Relaxed structures: BaSrCuP2

Biaxial strain was applied to BaSrCuP2 in the (001) plane. Positive strain is tensile. Indices refer to the conventional cell of the ordered crystal (Cmc21). The atoms and the rest of the lattice relaxed, so that the only stress is the imposed one.

BaSrCuP2 (Cmc21), relaxed in PBEsol (GPAW):
{"group": "Cmc2_1", "cell": {"a": 4.111, "b": 17.228, "c": 7.41}, "sites": [["Ba", "4a", 0, 0.2148, 0.4961], ["Cu", "4a", 0, 0.3887, 0.7128], ["P", "4a", 0, 0.1484, 0.1032], ["P", "4a", 0, 0.4274, 0.0117], ["Sr", "4a", 0, 0.0258, 0.8115]]}

BaSrCuP2 (Cmc21), -1% biaxial strain in the (001) plane, relaxed in r2SCAN (VASP):
{"group": "Cmc2_1", "cell": {"a": 4.099, "b": 17.459, "c": 7.539}, "sites": [["Ba", "4a", 0, 0.2163, 0.0075], ["Cu", "4a", 0, 0.3856, 0.7812], ["P", "4a", 0, 0.1472, 0.3966], ["P", "4a", 0, 0.4248, 0.4894], ["Sr", "4a", 0, 0.0249, 0.6899]]}

BaSrCuP2 (Cmc21), -1% biaxial strain in the (001) plane, relaxed in PBEsol (GPAW):
{"group": "Cmc2_1", "cell": {"a": 4.07, "b": 17.055, "c": 7.489}, "sites": [["Ba", "4a", 0, 0.2162, 0.0088], ["Cu", "4a", 0, 0.3898, 0.7845], ["P", "4a", 0, 0.1481, 0.3953], ["P", "4a", 0, 0.4276, 0.4879], ["Sr", "4a", 0, 0.0272, 0.6882]]}

BaSrCuP2 (Cmc21), +1% biaxial strain in the (001) plane, relaxed in r2SCAN (VASP):
{"group": "Cmc2_1", "cell": {"a": 4.182, "b": 17.812, "c": 7.359}, "sites": [["Ba", "4a", 0, 0.212, 0.9941], ["Cu", "4a", 0, 0.384, 0.7884], ["P", "4a", 0, 0.1487, 0.4001], ["P", "4a", 0, 0.4255, 0.4912], ["Sr", "4a", 0, 0.0228, 0.6909]]}

BaSrCuP2 (Cmc21), +1% biaxial strain in the (001) plane, relaxed in PBEsol (GPAW):
{"group": "Cmc2_1", "cell": {"a": 4.152, "b": 17.4, "c": 7.33}, "sites": [["Ba", "4a", 0, 0.2132, 0.9985], ["Cu", "4a", 0, 0.3877, 0.79], ["P", "4a", 0, 0.1489, 0.3984], ["P", "4a", 0, 0.4273, 0.4888], ["Sr", "4a", 0, 0.0245, 0.689]]}

BaSrCuP2 (Cmc21), +2% biaxial strain in the (001) plane, relaxed in r2SCAN (VASP):
{"group": "Cmc2_1", "cell": {"a": 4.223, "b": 17.988, "c": 7.269}, "sites": [["Ba", "4a", 0, 0.2098, 0.9866], ["Cu", "4a", 0, 0.3825, 0.7915], ["P", "4a", 0, 0.1496, 0.4022], ["P", "4a", 0, 0.4257, 0.4923], ["Sr", "4a", 0, 0.0216, 0.692]]}

BaSrCuP2 (Cmc21), +2% biaxial strain in the (001) plane, relaxed in PBEsol (GPAW):
{"group": "Cmc2_1", "cell": {"a": 4.193, "b": 17.572, "c": 7.238}, "sites": [["Ba", "4a", 0, 0.2114, 0.992], ["Cu", "4a", 0, 0.3866, 0.7934], ["P", "4a", 0, 0.1495, 0.4003], ["P", "4a", 0, 0.4273, 0.4894], ["Sr", "4a", 0, 0.0232, 0.6896]]}

BaSrCuP2 (Cmc21), +2% biaxial strain in the (001) plane, other dimensions held, relaxed in r2SCAN (VASP):
{"group": "Cmc2_1", "cell": {"a": 4.223, "b": 17.988, "c": 7.453}, "sites": [["Ba", "4a", 0, 0.2121, 0.9965], ["Cu", "4a", 0, 0.3823, 0.7857], ["P", "4a", 0, 0.1481, 0.3985], ["P", "4a", 0, 0.4245, 0.4924], ["Sr", "4a", 0, 0.0218, 0.6916]]}

BaSrCuP2 (Cmc21), +2% biaxial strain in the (001) plane, other dimensions held, relaxed in PBEsol (GPAW):
{"group": "Cmc2_1", "cell": {"a": 4.193, "b": 17.572, "c": 7.41}, "sites": [["Ba", "4a", 0, 0.2135, 0.0006], ["Cu", "4a", 0, 0.3857, 0.7873], ["P", "4a", 0, 0.1481, 0.3973], ["P", "4a", 0, 0.4259, 0.4899], ["Sr", "4a", 0, 0.0233, 0.6896]]}
